Relaxed structures from a DFT study of interstitial C inside the layer in free-standing monolayer 1T-SnS2

They can include metastable forms and reference structures, such as a clean host or a free molecule. Learned potentials proposed many of the starting structures, and made any amorphous part.

A slab (CS72Sn36, charge +1, net moment 1 μB), relaxed in r2SCAN+rVV10:
109
Lattice="21.931 0 0 -10.9655 18.9928 0 0 0 19" pbc="T T F"
S 10.967 16.627 7.815
S 2.004 1.141 7.898
S 19.928 1.142 7.898
S 0.001 4.304 8.087
S -1.833 7.433 8.149
S 1.834 7.433 8.147
S 7.297 10.525 8.134
S 10.968 10.488 8.097
S 14.637 10.525 8.136
S 9.106 13.645 8.06
S 12.829 13.645 8.06
S 5.492 1.05 8.191
S 9.135 1.042 8.241
S 12.799 1.043 8.242
S 16.442 1.051 8.193
S 3.644 4.226 8.167
S 7.308 4.201 8.189
S 10.967 4.191 8.202
S 14.627 4.202 8.192
S 18.288 4.227 8.169
S 9.135 7.348 8.156
S 12.8 7.348 8.158
S 5.482 7.378 8.16
S 16.451 7.378 8.163
S -3.654 10.58 8.17
S 0 10.596 8.179
S 3.656 10.58 8.168
S -5.472 13.736 8.176
S 5.475 13.737 8.174
S -1.826 13.753 8.218
S 1.828 13.753 8.217
S -7.308 16.907 8.169
S -3.663 16.899 8.242
S 3.666 16.9 8.242
S 7.312 16.908 8.17
S 0.001 16.9 8.256
Sn 0.001 0 8.511
Sn 10.967 12.587 9.521
Sn 9.132 15.719 9.497
Sn 12.802 15.719 9.497
Sn 3.649 0.022 9.6
Sn 18.285 0.023 9.6
Sn 5.469 3.176 9.645
Sn 16.463 3.177 9.649
Sn -1.776 3.265 9.621
Sn 1.778 3.264 9.618
Sn 7.305 6.32 9.639
Sn 10.967 6.312 9.639
Sn 14.629 6.321 9.643
Sn -3.649 6.368 9.629
Sn 0.001 6.397 9.603
Sn 3.652 6.367 9.625
Sn -5.476 9.495 9.625
Sn -1.828 9.529 9.634
Sn 1.83 9.528 9.632
Sn 5.479 9.495 9.622
Sn 9.132 9.462 9.596
Sn 12.802 9.463 9.598
Sn 7.299 12.624 9.598
Sn 14.635 12.625 9.6
Sn 7.301 0.005 9.707
Sn 10.967 0.005 9.723
Sn 14.632 0.005 9.708
Sn 9.133 3.16 9.68
Sn 12.799 3.16 9.682
Sn -3.653 12.67 9.658
Sn 0.001 12.681 9.675
Sn 3.655 12.67 9.656
Sn -5.48 15.814 9.678
Sn -1.828 15.835 9.714
Sn 1.83 15.835 9.713
Sn 5.483 15.815 9.678
C 10.966 18.358 10.522
S 0.001 2.218 10.957
S 9.153 11.589 11.034
S 12.779 11.59 11.036
S 10.967 14.706 10.951
S 3.571 2.09 11.055
S 7.271 2.116 11.144
S 14.661 2.116 11.146
S 18.363 2.089 11.057
S -1.827 5.344 11.085
S 1.831 5.343 11.084
S 5.46 5.274 11.104
S 9.13 5.277 11.119
S 12.802 5.277 11.121
S 16.474 5.275 11.108
S 7.31 8.437 11.086
S 10.966 8.437 11.075
S 14.623 8.438 11.089
S -3.659 8.467 11.099
S 0.002 8.475 11.094
S 3.661 8.466 11.096
S -5.498 11.607 11.098
S -1.833 11.619 11.126
S 1.837 11.619 11.125
S 5.501 11.606 11.096
S -7.348 14.755 11.068
S 7.351 14.754 11.067
S -9.434 17.82 11.114
S 9.437 17.821 11.115
S -5.588 17.934 11.137
S 5.592 17.934 11.137
S 10.966 2.119 11.164
S -3.676 14.772 11.154
S 0.001 14.776 11.17
S 3.678 14.771 11.153
S -1.852 17.943 11.185
S 1.855 17.942 11.185

A slab (CS72Sn36, charge +2), relaxed in HSE06:
109
Lattice="21.9573 0 0 -10.9787 19.0156 0 0 0 19" pbc="T T F"
S 2.045 1.181 7.775
S 19.919 1.179 7.777
S 10.98 16.659 7.779
Sn 0.005 0.002 8.226
S 5.526 1.056 8.16
S 16.433 1.056 8.16
S 0 4.194 8.176
S 7.343 4.238 8.201
S 10.98 4.223 8.232
S 14.616 4.238 8.204
S 3.679 4.259 8.156
S 18.28 4.258 8.16
S 5.485 7.406 8.246
S 9.149 7.394 8.227
S 12.811 7.394 8.23
S 10.98 10.537 8.199
S 7.307 10.562 8.245
S 9.131 13.702 8.156
S 12.828 13.702 8.16
S -7.349 16.92 8.181
S 7.349 16.92 8.176
S 9.157 1.046 8.253
S 12.802 1.047 8.253
S -1.82 7.392 8.279
S 1.818 7.392 8.276
S 16.473 7.406 8.251
S -3.653 10.569 8.305
S -0.001 10.566 8.322
S 3.651 10.569 8.3
S 14.651 10.562 8.25
S -5.487 13.745 8.281
S -1.83 13.734 8.324
S 1.828 13.734 8.322
S 5.487 13.745 8.275
S -3.669 16.895 8.282
S 0 16.895 8.306
S 3.668 16.896 8.279
Sn 3.679 0.022 9.535
Sn 18.281 0.022 9.532
Sn 1.859 3.177 9.529
Sn 20.1 3.176 9.532
Sn 9.159 15.818 9.531
Sn 12.8 15.817 9.535
Sn 5.518 3.187 9.602
Sn 16.441 3.186 9.605
Sn 10.979 12.643 9.601
Sn 7.327 0.004 9.693
Sn 10.979 0.002 9.729
Sn 14.632 0.004 9.693
Sn 9.157 3.171 9.683
Sn 12.802 3.171 9.684
Sn 3.667 6.344 9.687
Sn 7.325 6.344 9.678
Sn 10.979 6.338 9.682
Sn 14.633 6.344 9.683
Sn 18.291 6.344 9.692
Sn 0 6.354 9.723
Sn 5.491 9.507 9.721
Sn 9.147 9.499 9.677
Sn 12.811 9.499 9.68
Sn 16.467 9.506 9.727
Sn 7.319 12.667 9.686
Sn 14.639 12.667 9.692
Sn -5.477 15.839 9.728
Sn 5.478 15.839 9.723
Sn -1.83 9.511 9.763
Sn 1.829 9.512 9.76
Sn -3.656 12.675 9.765
Sn 0 12.677 9.784
Sn 3.656 12.675 9.76
Sn -1.827 15.844 9.766
Sn 1.827 15.844 9.764
C 0.002 0.002 10.374
S 0.002 1.745 10.953
S 3.594 2.078 10.983
S 18.365 2.076 10.984
S 10.978 14.862 10.984
S -9.467 18.144 10.956
S 9.471 18.144 10.952
S 7.277 2.118 11.113
S 14.681 2.117 11.114
S -1.798 5.171 11.102
S 1.799 5.171 11.099
S 5.472 5.246 11.109
S 16.485 5.244 11.114
S 9.141 5.279 11.132
S 12.816 5.278 11.134
S 7.326 8.448 11.147
S 10.978 8.46 11.13
S 9.172 11.652 11.108
S 12.783 11.653 11.111
S -7.401 14.871 11.104
S 7.401 14.871 11.099
S -5.602 17.989 11.104
S 5.604 17.988 11.101
S 10.979 2.122 11.154
S -3.659 8.42 11.182
S 0.001 8.422 11.204
S 3.66 8.42 11.177
S 14.631 8.447 11.152
S -5.516 11.636 11.182
S -1.837 11.616 11.225
S 1.839 11.616 11.222
S 5.517 11.636 11.176
S -3.686 14.805 11.208
S 0.001 14.799 11.225
S 3.687 14.804 11.204
S -1.858 17.975 11.184
S 1.859 17.974 11.183

A slab (CS72Sn36, charge +1, net moment 1 μB), relaxed in HSE06:
109
Lattice="21.9573 0 0 -10.9787 19.0156 0 0 0 19" pbc="T T F"
S 2.043 1.163 7.777
S 19.93 1.171 7.785
S 10.993 16.661 7.779
S 16.433 1.045 8.166
S 5.533 1.068 8.177
S -0.016 4.233 8.177
S 7.34 4.243 8.227
S 10.984 4.226 8.248
S 14.618 4.237 8.214
S 3.693 4.277 8.184
S 18.289 4.261 8.165
S 12.811 7.392 8.249
S 10.974 10.538 8.228
S 9.121 13.681 8.185
S 12.822 13.69 8.178
S -7.355 16.923 8.191
S 7.306 16.911 8.179
Sn -10.965 19.006 8.245
S 9.157 1.047 8.264
S 12.804 1.046 8.259
S -1.82 7.398 8.281
S 1.828 7.403 8.281
S 5.488 7.407 8.268
S 9.151 7.395 8.254
S 16.475 7.405 8.26
S -3.658 10.574 8.309
S -0.001 10.573 8.32
S 3.648 10.571 8.306
S 7.309 10.56 8.268
S 14.651 10.563 8.266
S -5.493 13.742 8.288
S -1.835 13.737 8.323
S 1.822 13.73 8.32
S 5.482 13.732 8.282
S -3.668 16.903 8.287
S -0.007 16.897 8.307
S 3.663 16.894 8.281
Sn 3.669 0.038 9.549
Sn 18.289 0.008 9.539
Sn 20.116 3.172 9.536
Sn 12.782 15.82 9.548
Sn 1.862 3.186 9.567
Sn 5.514 3.19 9.635
Sn 16.456 3.177 9.611
Sn 10.974 12.647 9.636
Sn 9.15 15.811 9.568
Sn 7.319 0.009 9.705
Sn 10.979 0.002 9.733
Sn 14.638 -0.001 9.697
Sn 9.157 3.172 9.7
Sn 12.809 3.168 9.693
Sn -3.657 6.339 9.697
Sn 0.008 6.349 9.721
Sn 3.669 6.349 9.709
Sn 7.325 6.345 9.706
Sn 10.982 6.337 9.703
Sn 14.641 6.34 9.694
Sn -5.49 9.507 9.735
Sn 5.491 9.507 9.739
Sn 9.147 9.5 9.707
Sn 12.811 9.5 9.701
Sn 7.315 12.664 9.71
Sn 14.631 12.674 9.707
Sn 5.483 15.835 9.722
Sn -5.497 15.851 9.732
Sn -1.829 9.512 9.762
Sn 1.83 9.512 9.762
Sn -3.664 12.682 9.766
Sn -0.003 12.679 9.781
Sn 3.656 12.675 9.762
Sn -1.836 15.849 9.765
Sn 1.826 15.844 9.762
C 21.94 0.008 10.394
S -0.026 1.738 10.979
S 3.645 2.077 11.027
S 18.368 2.074 10.99
S 11.003 14.825 11.026
S -9.481 18.149 10.966
S 9.46 18.164 10.98
S 7.29 2.12 11.132
S 14.681 2.113 11.119
S -1.797 5.179 11.108
S 1.816 5.217 11.126
S 16.49 5.245 11.119
S 5.482 5.257 11.138
S 12.823 5.274 11.146
S 9.167 11.64 11.139
S 12.788 11.644 11.133
S 7.368 14.836 11.127
S -7.409 14.864 11.117
S -5.596 18.002 11.117
S 5.593 17.982 11.109
S 10.99 2.119 11.163
S 9.152 5.28 11.154
S -3.66 8.419 11.186
S 0.002 8.425 11.203
S 3.659 8.428 11.192
S 7.332 8.445 11.174
S 14.639 8.44 11.165
S 10.982 8.451 11.154
S -5.516 11.636 11.19
S -1.84 11.621 11.223
S 1.833 11.619 11.222
S 5.51 11.633 11.193
S -3.688 14.808 11.207
S -0.006 14.8 11.222
S 3.683 14.802 11.203
S -1.856 17.975 11.188
S 1.857 17.977 11.185

A slab (CS72Sn36, charge +1, net moment 1 μB), relaxed in HSE06:
109
Lattice="21.9573 0 0 -10.9787 19.0156 0 0 0 19" pbc="T T F"
Sn 0.004 -0.001 7.821
S 2.208 1.275 7.764
S 19.754 1.274 7.762
S 10.98 16.467 7.757
S 0.001 4.229 8.129
S -7.315 16.903 8.128
S 7.317 16.903 8.123
S 5.596 1.073 8.172
S 16.363 1.074 8.167
S 3.728 4.309 8.171
S 18.231 4.309 8.168
S 9.111 13.632 8.162
S 12.849 13.632 8.164
S 9.175 1.057 8.305
S 12.782 1.057 8.302
S 7.358 4.247 8.269
S 10.979 4.229 8.308
S 14.6 4.248 8.266
S -1.832 7.409 8.288
S 1.833 7.409 8.288
S 5.503 7.416 8.301
S 9.153 7.391 8.306
S 12.806 7.391 8.306
S 16.456 7.417 8.301
S 7.307 10.54 8.297
S 10.98 10.518 8.262
S 14.652 10.541 8.3
S -3.657 10.566 8.336
S 0 10.57 8.342
S 3.658 10.565 8.334
S -5.477 13.725 8.288
S -1.825 13.731 8.343
S 1.825 13.731 8.341
S 5.479 13.724 8.283
S -3.645 16.899 8.291
S 0 16.901 8.338
S 3.646 16.899 8.286
Sn 3.673 0.043 9.465
Sn 18.285 0.044 9.459
Sn 1.875 3.159 9.464
Sn 20.084 3.159 9.462
Sn 9.181 15.812 9.454
Sn 12.778 15.811 9.457
Sn 5.516 3.184 9.65
Sn 16.443 3.184 9.646
Sn 10.98 12.646 9.64
Sn 7.326 0.008 9.722
Sn 14.633 0.008 9.716
Sn 0.001 6.336 9.698
Sn 3.67 6.34 9.719
Sn 18.289 6.34 9.718
Sn 9.148 9.501 9.747
Sn 12.812 9.501 9.748
Sn 7.324 12.667 9.711
Sn 14.635 12.667 9.716
Sn -5.491 15.848 9.698
Sn 5.492 15.848 9.693
Sn 10.979 0.004 9.776
Sn 9.156 3.17 9.754
Sn 12.803 3.17 9.752
Sn 7.324 6.343 9.751
Sn 10.979 6.338 9.764
Sn 14.635 6.343 9.751
Sn -1.827 9.507 9.781
Sn 1.829 9.508 9.781
Sn 5.494 9.506 9.771
Sn 16.465 9.505 9.773
Sn -3.659 12.679 9.782
Sn 0.001 12.677 9.804
Sn 3.66 12.679 9.778
Sn -1.831 15.845 9.783
Sn 1.832 15.845 9.781
C 0.001 0 10.071
S 0 1.708 10.759
S -9.497 18.158 10.757
S 9.499 18.159 10.755
S 3.604 2.08 10.983
S 18.354 2.08 10.978
S 10.979 14.854 10.973
S -1.789 5.148 11.074
S 1.79 5.149 11.075
S -7.415 14.891 11.072
S 7.416 14.892 11.068
S -5.625 17.99 11.077
S 5.627 17.99 11.071
S 7.282 2.115 11.166
S 10.98 2.116 11.22
S 14.678 2.114 11.162
S 5.473 5.249 11.164
S 16.486 5.248 11.162
S 9.142 5.278 11.209
S 12.818 5.278 11.208
S -3.65 8.418 11.212
S 0.001 8.406 11.208
S 3.652 8.419 11.212
S 7.323 8.451 11.215
S 10.979 8.462 11.205
S 14.636 8.45 11.216
S -5.514 11.645 11.212
S -1.837 11.616 11.243
S 1.839 11.617 11.241
S 5.516 11.646 11.208
S 9.171 11.653 11.156
S 12.787 11.653 11.158
S -3.699 14.812 11.209
S 0.001 14.799 11.243
S 3.701 14.812 11.205
S -1.862 17.967 11.215
S 1.865 17.968 11.213

A slab (CS72Sn36), relaxed in HSE06:
109
Lattice="21.9573 0 0 -10.9787 19.0156 0 0 0 19" pbc="T T F"
S 2.008 1.21 7.775
S 19.947 1.208 7.776
S 10.979 16.689 7.785
S 5.573 1.066 8.213
S 16.386 1.066 8.209
S 0 4.187 8.205
S 3.701 4.26 8.194
S 18.258 4.261 8.194
S 10.98 10.539 8.214
S 9.114 13.711 8.158
S 12.845 13.711 8.162
S -7.296 16.847 8.174
S 7.297 16.851 8.168
Sn 0 0.029 8.267
S 9.158 1.051 8.286
S 12.799 1.051 8.284
S 7.346 4.23 8.251
S 10.979 4.228 8.273
S 14.612 4.232 8.25
S -1.829 7.387 8.3
S 1.829 7.387 8.298
S 5.481 7.407 8.274
S 9.153 7.4 8.259
S 12.806 7.401 8.26
S 16.477 7.408 8.278
S -3.647 10.554 8.315
S -0.001 10.553 8.327
S 3.647 10.553 8.31
S 7.306 10.565 8.259
S 14.653 10.566 8.265
S -5.475 13.736 8.285
S -1.816 13.725 8.32
S 1.816 13.725 8.317
S 5.476 13.736 8.277
S -3.641 16.899 8.285
S 0 16.883 8.307
S 3.641 16.899 8.28
Sn -9.145 15.845 9.533
Sn 9.146 15.844 9.527
Sn 3.693 0.016 9.614
Sn 18.265 0.016 9.607
Sn 1.873 3.145 9.561
Sn 20.086 3.146 9.561
Sn 10.979 12.677 9.604
Sn 7.335 0.002 9.73
Sn 14.623 0.002 9.725
Sn 5.517 3.174 9.666
Sn 9.157 3.171 9.73
Sn 12.801 3.171 9.729
Sn 16.441 3.175 9.664
Sn 0 6.313 9.744
Sn 3.665 6.326 9.719
Sn 7.324 6.346 9.714
Sn 10.979 6.345 9.717
Sn 14.634 6.346 9.716
Sn 18.293 6.327 9.722
Sn -5.49 9.508 9.742
Sn 5.491 9.507 9.737
Sn 9.148 9.516 9.695
Sn 12.81 9.516 9.697
Sn -7.316 12.687 9.699
Sn 7.317 12.686 9.692
Sn -5.476 15.854 9.721
Sn 5.476 15.853 9.714
Sn 10.979 0 9.752
Sn -1.827 9.494 9.772
Sn 1.827 9.494 9.77
Sn -3.655 12.675 9.764
Sn 0 12.671 9.779
Sn 3.656 12.675 9.758
Sn -1.826 15.845 9.762
Sn 1.826 15.844 9.759
C 10.976 18.979 10.416
S -0.002 1.715 10.981
S 10.977 14.873 10.982
S -9.511 18.095 11.013
S 9.502 18.097 11.007
S 3.633 2.173 11.074
S 18.324 2.167 11.069
S -1.823 5.165 11.133
S 1.823 5.166 11.131
S 5.488 5.264 11.149
S 9.168 11.659 11.114
S 12.788 11.659 11.118
S -7.385 14.863 11.113
S 7.385 14.863 11.106
S 5.503 17.962 11.149
S 7.307 2.122 11.166
S 10.98 2.135 11.194
S 14.652 2.121 11.163
S 9.155 5.293 11.171
S 12.803 5.292 11.171
S 16.47 5.262 11.15
S -3.661 8.421 11.199
S 0.001 8.42 11.215
S 3.662 8.422 11.195
S 7.333 8.468 11.169
S 10.978 8.476 11.151
S 14.624 8.467 11.173
S -5.521 11.633 11.191
S -1.831 11.607 11.225
S 1.833 11.607 11.222
S 5.522 11.634 11.184
S -3.677 14.803 11.204
S 0.001 14.79 11.222
S 3.679 14.803 11.198
S -5.498 17.961 11.157
S -1.844 17.967 11.203
S 1.847 17.967 11.201

A slab (CS72Sn36), relaxed in HSE06:
109
Lattice="21.9573 0 0 -10.9787 19.0156 0 0 0 19" pbc="T T F"
S 6.839 17.087 7.576
S 20.051 0.078 7.937
S 5.444 13.714 7.909
S 5.492 7.4 8.026
S 3.633 10.55 7.992
S 7.339 10.586 7.981
S 1.77 13.74 8.028
S 9.193 13.86 8.034
S 1.798 1.024 8.126
S 5.49 1.048 8.117
S 9.142 1.063 8.134
S 3.654 4.223 8.059
S 7.323 4.226 8.085
S 10.988 4.231 8.141
S 1.807 7.376 8.051
S 9.165 7.404 8.064
S 12.824 7.39 8.135
S -3.667 10.537 8.141
S -0.033 10.543 8.074
S 14.669 10.533 8.14
S 11.006 10.588 8.071
S -1.854 13.73 8.12
S 12.893 13.707 8.142
S 11.274 16.822 8.131
S -3.649 16.898 8.145
S -0.05 16.918 8.117
S 3.51 16.976 8.058
S 12.796 1.088 8.17
S -0.089 4.176 8.165
S 14.65 4.205 8.203
S 16.48 7.342 8.167
S -1.856 7.35 8.154
S -5.474 13.718 8.166
S -7.243 16.87 8.168
S 18.355 4.111 8.283
S 16.555 0.998 8.401
C 8.073 17.748 8.623
Sn 5.433 15.861 9.295
Sn 5.501 9.548 9.439
Sn 3.649 12.687 9.413
Sn 7.336 12.758 9.368
Sn 1.844 3.155 9.51
Sn 5.49 3.178 9.534
Sn 3.671 6.353 9.49
Sn 7.319 6.364 9.5
Sn 1.836 9.52 9.486
Sn 9.145 9.55 9.478
Sn -0.002 12.674 9.518
Sn 10.975 12.726 9.505
Sn 1.794 15.848 9.525
Sn 7.324 0.003 9.59
Sn 10.963 0.007 9.594
Sn 14.61 0.011 9.623
Sn 9.138 3.184 9.572
Sn 12.784 3.173 9.639
Sn 14.623 6.323 9.618
Sn 18.28 6.337 9.642
Sn 0.027 6.362 9.555
Sn 10.966 6.358 9.561
Sn -1.829 9.503 9.572
Sn 12.802 9.518 9.568
Sn 16.468 9.49 9.603
Sn -7.302 12.645 9.61
Sn -3.653 12.666 9.592
Sn -5.452 15.845 9.619
Sn -1.831 15.85 9.586
Sn 9.253 16.016 9.567
Sn 11.015 18.891 9.603
Sn -7.296 18.998 9.579
Sn 16.421 3.104 9.695
Sn -9.062 15.8 9.663
Sn -1.817 3.322 9.844
Sn 7.318 18.853 10.336
S 5.512 11.676 10.847
S 7.267 14.916 10.774
S 3.675 8.478 10.915
S 7.305 8.495 10.918
S 1.855 11.626 10.925
S 9.107 11.679 10.898
S 3.688 14.78 10.86
S -0.004 2.08 10.974
S 3.658 2.138 10.991
S 7.301 2.14 11.014
S 1.844 5.283 10.963
S 5.482 5.312 10.954
S 9.119 5.318 10.995
S 14.633 8.441 11.044
S 0.033 8.464 10.99
S 10.944 8.485 10.984
S -1.806 11.611 11.014
S 12.785 11.617 11.014
S 0.01 14.772 11
S 10.97 14.781 11.025
S 1.794 17.947 11.034
S -1.833 17.965 11.047
S 10.936 2.127 11.055
S 14.571 2.104 11.143
S 12.777 5.304 11.059
S 16.476 5.254 11.09
S -3.651 8.451 11.058
S -5.473 11.597 11.057
S -7.268 14.757 11.093
S -3.633 14.778 11.057
S -9.06 17.976 11.077
S -5.458 17.978 11.056
S 18.368 2.137 11.249
S -1.799 5.387 11.161
S 5.295 17.756 11.161
S 9.452 17.991 11.424

A slab (CS72Sn36, net moment 2 μB), relaxed in HSE06:
109
Lattice="21.9573 0 0 -10.9787 19.0156 0 0 0 19" pbc="T T F"
S 2.027 1.172 7.776
S 19.932 1.172 7.778
S 10.979 16.678 7.77
S 5.546 1.06 8.187
S 16.412 1.061 8.189
S -0.001 4.239 8.184
S 7.342 4.238 8.239
S 14.617 4.239 8.243
S 3.69 4.274 8.188
S 18.267 4.274 8.192
S 10.98 10.538 8.235
S 9.123 13.683 8.18
S 12.836 13.682 8.183
S -7.307 16.898 8.178
S 7.308 16.899 8.176
Sn 0.001 0.001 8.256
S 9.156 1.046 8.277
S 12.802 1.046 8.277
S 10.98 4.227 8.267
S -1.829 7.4 8.295
S 1.827 7.4 8.291
S 5.483 7.406 8.275
S 9.151 7.393 8.264
S 12.809 7.393 8.267
S 16.475 7.406 8.281
S -3.65 10.569 8.318
S -0.001 10.571 8.328
S 3.649 10.569 8.312
S 7.306 10.563 8.271
S 14.653 10.563 8.277
S -5.483 13.732 8.289
S -1.824 13.729 8.327
S 1.822 13.73 8.325
S 5.483 13.732 8.283
S -3.655 16.899 8.289
S 0 16.893 8.314
S 3.655 16.9 8.287
Sn 3.671 0.023 9.562
Sn 18.287 0.022 9.561
Sn 1.855 3.168 9.562
Sn 5.506 3.179 9.645
Sn 16.453 3.178 9.649
Sn 20.103 3.168 9.565
Sn 10.979 12.659 9.639
Sn 9.163 15.825 9.554
Sn 12.795 15.825 9.557
Sn 7.319 0.002 9.716
Sn 10.979 0.001 9.748
Sn 14.639 0.002 9.716
Sn 9.153 3.169 9.716
Sn 12.806 3.168 9.718
Sn -3.661 6.337 9.722
Sn 0 6.333 9.73
Sn 3.662 6.338 9.716
Sn 7.32 6.342 9.714
Sn 10.979 6.339 9.719
Sn 14.638 6.342 9.719
Sn 5.49 9.508 9.744
Sn 9.147 9.506 9.711
Sn 12.811 9.506 9.714
Sn -7.321 12.676 9.714
Sn 7.321 12.676 9.708
Sn -5.494 15.849 9.724
Sn 5.494 15.849 9.721
Sn -5.49 9.508 9.75
Sn -1.829 9.506 9.773
Sn 1.829 9.506 9.769
Sn -3.661 12.679 9.77
Sn 0 12.677 9.785
Sn 3.661 12.679 9.765
Sn -1.832 15.847 9.768
Sn 1.832 15.847 9.767
C -0.001 0.001 10.407
S -0.001 1.728 10.991
S 3.637 2.101 11.039
S 18.321 2.099 11.041
S 10.977 14.815 11.033
S -9.482 18.152 10.99
S 9.481 18.151 10.988
S 7.292 2.117 11.145
S 14.665 2.116 11.147
S -1.815 5.2 11.134
S 1.817 5.201 11.131
S 5.48 5.258 11.144
S 16.478 5.256 11.15
S 9.166 11.643 11.138
S 12.79 11.643 11.141
S -7.383 14.842 11.127
S 7.383 14.842 11.122
S -5.566 17.988 11.129
S 5.567 17.987 11.127
S 10.979 2.123 11.183
S 9.148 5.282 11.166
S 12.809 5.282 11.169
S -3.661 8.423 11.204
S 0.001 8.423 11.212
S 3.662 8.423 11.198
S 7.329 8.448 11.178
S 14.628 8.447 11.184
S 10.978 8.454 11.165
S -5.516 11.635 11.2
S -1.835 11.619 11.23
S 1.837 11.619 11.227
S 5.517 11.635 11.194
S -3.686 14.806 11.208
S 0.001 14.797 11.227
S 3.686 14.805 11.205
S -1.854 17.975 11.199
S 1.855 17.974 11.198

A slab (CS72Sn36, charge -1, net moment 1 μB), relaxed in r2SCAN+rVV10:
109
Lattice="21.931 0 0 -10.9655 18.9928 0 0 0 19" pbc="T T F"
S 6.866 17.048 7.552
S 20.041 0.102 7.944
S 0.061 4.216 7.921
S 1.83 7.381 7.939
S 3.641 10.548 7.921
S 7.337 10.589 7.939
S 5.449 13.709 7.873
S 3.683 4.206 7.978
S 7.325 4.222 8.022
S 18.147 4.197 8.032
S -1.857 7.356 7.981
S 5.499 7.396 7.957
S 9.154 7.404 8.014
S -3.673 10.538 8.047
S -0.028 10.539 7.973
S 10.989 10.596 8.038
S -1.854 13.712 8.045
S 1.773 13.72 7.959
S 9.184 13.87 8.03
S -0.051 16.889 8.046
S 3.517 16.944 8
S 1.813 0.984 8.074
S 5.494 1.03 8.057
S 9.131 1.057 8.066
S 12.772 1.077 8.091
S 10.963 4.23 8.076
S 14.597 4.197 8.12
S 12.795 7.393 8.074
S 16.426 7.367 8.062
S 14.636 10.543 8.086
S -5.475 13.703 8.117
S 12.87 13.712 8.129
S -7.242 16.842 8.145
S -3.649 16.869 8.088
S 11.248 16.834 8.167
S 16.525 0.982 8.311
C 8.062 17.75 8.612
Sn 5.425 15.844 9.288
Sn 1.835 3.149 9.431
Sn 20.097 3.118 9.429
Sn 0.006 6.296 9.395
Sn 3.659 6.336 9.416
Sn 1.826 9.484 9.407
Sn 5.491 9.534 9.394
Sn 3.643 12.663 9.37
Sn 7.331 12.75 9.356
Sn 7.318 0.001 9.542
Sn 10.951 0.004 9.534
Sn 5.487 3.174 9.482
Sn 9.13 3.181 9.522
Sn 18.267 6.282 9.481
Sn 7.309 6.357 9.457
Sn 10.955 6.351 9.52
Sn -1.827 9.459 9.459
Sn 9.134 9.543 9.453
Sn 12.788 9.51 9.534
Sn 16.452 9.463 9.536
Sn -3.645 12.635 9.534
Sn -0.004 12.642 9.451
Sn 10.96 12.724 9.505
Sn -1.827 15.821 9.532
Sn 1.791 15.823 9.472
Sn 14.588 0.02 9.562
Sn 16.424 3.111 9.608
Sn 12.772 3.173 9.579
Sn 14.612 6.313 9.552
Sn -7.292 12.628 9.586
Sn -5.443 15.821 9.593
Sn 9.243 16.027 9.618
Sn -7.282 18.983 9.553
Sn -9.049 15.79 9.684
Sn -10.898 18.916 9.676
Sn 7.272 18.887 10.313
S 5.499 11.659 10.829
S 3.668 14.747 10.84
S 7.246 14.892 10.795
S -1.799 5.229 10.884
S 1.84 5.288 10.879
S 5.478 5.315 10.915
S 0.017 8.403 10.883
S 3.669 8.461 10.866
S 7.293 8.485 10.895
S -1.798 11.566 10.949
S 1.844 11.589 10.875
S 9.092 11.663 10.902
S 0.072 2.104 10.95
S 3.672 2.146 10.951
S 7.305 2.136 10.98
S 10.926 2.12 11.012
S 9.109 5.312 10.966
S 12.76 5.304 11.022
S 16.453 5.27 11.013
S -3.627 8.394 10.957
S 14.613 8.43 11.006
S 10.93 8.475 10.966
S -5.452 11.563 11.022
S 12.773 11.602 11.011
S -3.616 14.743 11.026
S 0.009 14.737 10.957
S -1.824 17.935 11.007
S 1.787 17.922 10.989
S -5.435 17.955 11.038
S 14.554 2.104 11.082
S -7.239 14.722 11.098
S 10.964 14.756 11.066
S 5.264 17.73 11.127
S -9.013 17.944 11.112
S 18.279 2.17 11.203
S 9.406 17.993 11.448
